Relaxed surfaces of Ir4BaSb12 (Im-3)

Miller indices refer to the conventional cell with roughly a = 9.4 Å. A slab's termination, or an adsorbate's site, needn't be the most stable one. Unless it was free, the lattice is the bulk crystal's, which may come from another functional.

A (100) slab (2 Ba, 8 Ir and 24 Sb atoms), relaxed in RPBE with the first 17 atoms held:
34
Lattice="9.5709 0 0 0 9.5709 0 0 0 23.8692" pbc="T T F"
Sb 3.264 0 6.724
Sb 6.307 0 6.724
Sb 4.785 3.325 6.733
Sb 4.785 6.246 6.733
Ir 2.478 2.356 7.658
Ir 7.093 2.356 7.658
Ir 2.478 7.215 7.658
Ir 7.093 7.215 7.658
Sb 0 1.488 8.318
Sb 1.492 4.785 8.257
Sb 8.079 4.785 8.257
Sb 0 8.083 8.318
Sb 3.284 1.51 9.934
Sb 6.287 1.51 9.934
Ba 4.785 4.785 9.934
Sb 3.284 8.061 9.934
Sb 6.287 8.061 9.934
Sb 0 1.519 11.349
Sb 1.482 4.785 11.347
Sb 8.089 4.785 11.347
Sb 0 8.052 11.349
Ir 2.375 2.419 12.274
Ir 7.195 2.419 12.274
Ir 2.375 7.152 12.274
Ir 7.195 7.152 12.274
Sb 4.785 3.362 13.129
Sb 4.785 6.209 13.129
Sb 3.332 0 13.215
Sb 6.239 0 13.215
Ba 0 0 14.568
Sb 1.507 3.307 14.693
Sb 8.063 3.307 14.693
Sb 1.507 6.264 14.693
Sb 8.063 6.264 14.693

A (100) slab (2 Ba, 8 Ir and 24 Sb atoms), relaxed in RPBE with the first 17 atoms held:
34
Lattice="9.5709 0 0 0 9.5709 0 0 0 23.8692" pbc="T T F"
Sb 1.507 3.305 6.641
Sb 8.064 3.305 6.641
Sb 1.507 6.266 6.641
Sb 8.064 6.266 6.641
Ba 0 0 6.721
Sb 3.338 0 8.116
Sb 6.233 0 8.116
Sb 4.785 3.363 8.228
Sb 4.785 6.208 8.228
Ir 2.393 2.393 9.043
Ir 7.178 2.393 9.043
Ir 2.393 7.178 9.043
Ir 7.178 7.178 9.043
Sb 0 1.502 9.926
Sb 1.51 4.785 9.934
Sb 8.061 4.785 9.934
Sb 0 8.069 9.926
Sb 3.294 1.462 11.363
Sb 6.277 1.462 11.363
Ba 4.785 4.785 11.429
Sb 3.294 8.109 11.363
Sb 6.277 8.109 11.363
Sb 0 1.488 13.016
Sb 0 8.083 13.016
Sb 1.494 4.785 13.085
Sb 8.077 4.785 13.085
Ir 2.487 2.346 13.644
Ir 7.084 2.346 13.644
Ir 2.487 7.225 13.644
Ir 7.084 7.225 13.644
Sb 3.263 0 14.586
Sb 6.308 0 14.586
Sb 4.785 3.316 14.585
Sb 4.785 6.255 14.585

A (100) slab with OH added as an adsorbate (2 Ba, 1 H, 8 Ir, 1 O and 24 Sb atoms), relaxed in RPBE with the first 17 atoms held:
36
Lattice="9.5709 0 0 0 9.5709 0 0 0 23.8692" pbc="T T F"
Sb 3.264 0 6.724
Sb 6.307 0 6.724
Sb 4.785 3.325 6.733
Sb 4.785 6.246 6.733
Ir 2.478 2.356 7.658
Ir 7.093 2.356 7.658
Ir 2.478 7.215 7.658
Ir 7.093 7.215 7.658
Sb 0 1.488 8.318
Sb 1.492 4.785 8.257
Sb 8.079 4.785 8.257
Sb 0 8.083 8.318
Sb 3.284 1.51 9.934
Sb 6.287 1.51 9.934
Ba 4.785 4.785 9.934
Sb 3.284 8.061 9.934
Sb 6.287 8.061 9.934
Sb 9.553 1.5 11.36
Sb 1.475 4.791 11.363
Sb 8.075 4.79 11.372
Sb 9.552 8.073 11.362
Ir 2.363 2.404 12.278
Ir 7.18 2.409 12.255
Ir 2.363 7.178 12.299
Ir 7.176 7.169 12.26
Sb 3.329 0.003 13.126
Sb 4.784 6.218 13.139
Sb 4.783 3.351 13.161
Sb 6.319 0.008 13.431
Sb 1.446 3.32 14.656
Sb 8.008 3.293 14.675
Sb 1.454 6.236 14.668
Sb 8.013 6.271 14.676
Ba 0.076 9.556 14.722
O 2.731 9.556 15.175
H 3.141 0.76 15.6

A (100) slab with OH added as an adsorbate (2 Ba, 1 H, 8 Ir, 1 O and 24 Sb atoms), relaxed in RPBE with the first 17 atoms held:
36
Lattice="9.5709 0 0 0 9.5709 0 0 0 23.8692" pbc="T T F"
Sb 1.507 3.305 6.641
Sb 8.064 3.305 6.641
Sb 1.507 6.266 6.641
Sb 8.064 6.266 6.641
Ba 0 0 6.721
Sb 3.338 0 8.116
Sb 6.233 0 8.116
Sb 4.785 3.363 8.228
Sb 4.785 6.208 8.228
Ir 2.393 2.393 9.043
Ir 7.178 2.393 9.043
Ir 2.393 7.178 9.043
Ir 7.178 7.178 9.043
Sb 0 1.502 9.926
Sb 1.51 4.785 9.934
Sb 8.061 4.785 9.934
Sb 0 8.069 9.926
Sb 3.289 1.48 11.363
Sb 6.275 1.462 11.362
Ba 4.822 4.785 11.434
Sb 3.289 8.091 11.364
Sb 6.275 8.107 11.364
Sb 9.56 1.481 13.046
Sb 1.481 4.782 13.049
Sb 9.561 8.084 13.045
Sb 8.061 4.783 13.107
Ir 2.471 2.36 13.642
Ir 2.471 7.202 13.643
Ir 7.069 2.338 13.65
Ir 7.072 7.227 13.65
Sb 4.759 3.297 14.592
Sb 4.759 6.264 14.589
Sb 3.252 9.568 14.602
Sb 6.321 9.568 14.609
O 2.671 0.058 16.536
H 2.565 8.716 16.858

A (100) slab with O2H added as an adsorbate (2 Ba, 1 H, 8 Ir, 2 O and 24 Sb atoms), relaxed in RPBE with the first 17 atoms held:
37
Lattice="9.5709 0 0 0 9.5709 0 0 0 23.8692" pbc="T T F"
Sb 3.264 0 6.724
Sb 6.307 0 6.724
Sb 4.785 3.325 6.733
Sb 4.785 6.246 6.733
Ir 2.478 2.356 7.658
Ir 7.093 2.356 7.658
Ir 2.478 7.215 7.658
Ir 7.093 7.215 7.658
Sb 0 1.488 8.318
Sb 1.492 4.785 8.257
Sb 8.079 4.785 8.257
Sb 0 8.083 8.318
Sb 3.284 1.51 9.934
Sb 6.287 1.51 9.934
Ba 4.785 4.785 9.934
Sb 3.284 8.061 9.934
Sb 6.287 8.061 9.934
Sb 0.018 1.5 11.364
Sb 1.495 4.786 11.37
Sb 8.093 4.788 11.374
Sb 0.016 8.075 11.367
Ir 2.399 2.407 12.254
Ir 7.206 2.395 12.301
Ir 2.389 7.165 12.254
Ir 7.208 7.179 12.302
Sb 6.22 -0.001 13.091
Sb 4.785 3.359 13.146
Sb 4.782 6.222 13.16
Sb 3.247 0.001 13.422
Sb 8.174 3.341 14.634
Ba 9.493 0.037 14.743
Sb 1.605 3.302 14.684
Sb 8.127 6.248 14.676
Sb 1.574 6.288 14.681
O 6.842 9.297 15.159
O 6.352 0.726 16.14
H 5.521 0.293 16.421

A (100) slab with O2H added as an adsorbate (2 Ba, 1 H, 8 Ir, 2 O and 24 Sb atoms), relaxed in RPBE with the first 17 atoms held:
37
Lattice="9.5709 0 0 0 9.5709 0 0 0 23.8692" pbc="T T F"
Sb 3.264 0 6.724
Sb 6.307 0 6.724
Sb 4.785 3.325 6.733
Sb 4.785 6.246 6.733
Ir 2.478 2.356 7.658
Ir 7.093 2.356 7.658
Ir 2.478 7.215 7.658
Ir 7.093 7.215 7.658
Sb 0 1.488 8.318
Sb 1.492 4.785 8.257
Sb 8.079 4.785 8.257
Sb 0 8.083 8.318
Sb 3.284 1.51 9.934
Sb 6.287 1.51 9.934
Ba 4.785 4.785 9.934
Sb 3.284 8.061 9.934
Sb 6.287 8.061 9.934
Sb 9.546 1.487 11.38
Sb 1.479 4.791 11.359
Sb 8.076 4.786 11.364
Sb 9.555 8.078 11.386
Ir 2.359 2.396 12.29
Ir 7.17 2.414 12.257
Ir 2.373 7.172 12.302
Ir 7.177 7.161 12.257
Sb 3.327 0.008 13.084
Sb 4.789 6.216 13.144
Sb 4.78 3.359 13.157
Sb 6.308 0.004 13.413
Sb 1.363 3.36 14.601
Sb 7.95 3.31 14.687
Sb 1.46 6.251 14.681
Sb 8.009 6.29 14.681
Ba 9.531 0.036 14.979
O 2.507 9.211 15.076
H 2.586 1.453 15.905
O 2.495 0.543 16.291

A (100) slab with O2H added as an adsorbate (2 Ba, 1 H, 8 Ir, 2 O and 24 Sb atoms), relaxed in RPBE with the first 17 atoms held:
37
Lattice="9.5709 0 0 0 9.5709 0 0 0 23.8692" pbc="T T F"
Sb 3.264 0 6.724
Sb 6.307 0 6.724
Sb 4.785 3.325 6.733
Sb 4.785 6.246 6.733
Ir 2.478 2.356 7.658
Ir 7.093 2.356 7.658
Ir 2.478 7.215 7.658
Ir 7.093 7.215 7.658
Sb 0 1.488 8.318
Sb 1.492 4.785 8.257
Sb 8.079 4.785 8.257
Sb 0 8.083 8.318
Sb 3.284 1.51 9.934
Sb 6.287 1.51 9.934
Ba 4.785 4.785 9.934
Sb 3.284 8.061 9.934
Sb 6.287 8.061 9.934
Sb 0.011 1.5 11.361
Sb 1.488 4.781 11.365
Sb 8.089 4.788 11.367
Sb 0.012 8.065 11.354
Ir 2.387 7.158 12.247
Ir 2.386 2.404 12.251
Ir 7.208 2.399 12.314
Ir 7.206 7.177 12.305
Sb 6.223 0.006 13.135
Sb 4.78 3.358 13.146
Sb 4.78 6.216 13.136
Sb 3.276 9.563 13.371
Sb 8.163 3.368 14.649
Sb 1.586 3.287 14.683
Sb 1.572 6.257 14.671
Sb 8.121 6.28 14.678
Ba 0.076 9.517 14.675
O 6.052 9.564 15.261
O 7.288 0.376 16.021
H 7.123 1.338 16.156
